Relaxed crystal structures

CaCdSn (F-43m), relaxed in r2SCAN:
{"group": "F-43m", "cell": {"a": 6.953}, "sites": [["Ca", "4b", 0.5, 0.5, 0.5], ["Cd", "4c", 0.25, 0.25, 0.25], ["Sn", "4a", 0, 0, 0]]}

CaCdSn (F-43m), relaxed in r2SCAN:
{"group": "F-43m", "cell": {"a": 7.067}, "sites": [["Ca", "4b", 0.5, 0.5, 0.5], ["Sn", "4c", 0.25, 0.25, 0.25], ["Cd", "4a", 0, 0, 0]]}

LiCaN (P42/mmc), relaxed in r2SCAN:
{"group": "P4_2/mmc", "cell": {"a": 3.781, "c": 6.419}, "sites": [["Ca", "2e", 0, 0, 0.25], ["Li", "2b", 0.5, 0.5, 0], ["N", "2c", 0, 0.5, 0]]}

NaCaN (F-43m), relaxed in r2SCAN:
{"group": "F-43m", "cell": {"a": 5.793}, "sites": [["Ca", "4b", 0.5, 0.5, 0.5], ["N", "4c", 0.25, 0.25, 0.25], ["Na", "4a", 0, 0, 0]]}

SrCaCdN2 (P3m1), relaxed in r2SCAN:
{"group": "P3m1", "cell": {"a": 3.909, "c": 6.551}, "sites": [["Sr", "1a", 0, 0, 0], ["Ca", "1b", "1/3", "2/3", 0.6284], ["N", "1b", "1/3", "2/3", 0.2377], ["Cd", "1c", "2/3", "1/3", 0.3464], ["N", "1c", "2/3", "1/3", 0.7311]]}

SrCa2N2 (C2/c), relaxed in r2SCAN:
{"group": "C2/c", "cell": {"a": 10.817, "b": 6.404, "c": 6.882, "beta": 125.51}, "sites": [["Sr", "4e", 0, 0.9427, 0.25], ["Ca", "8f", 0.1473, 0.5999, 0.7521], ["N", "8f", 0.11, 0.7336, 0.0639]]}

SrCa2N2 (Pbcn), relaxed in r2SCAN:
{"group": "Pbcn", "cell": {"a": 8.708, "b": 6.431, "c": 6.61}, "sites": [["N", "8d", 0.1195, 0.7358, 0.0388], ["Ca", "8d", 0.8503, 0.606, 0.1031], ["Sr", "4c", 0, 0.052, 0.25]]}
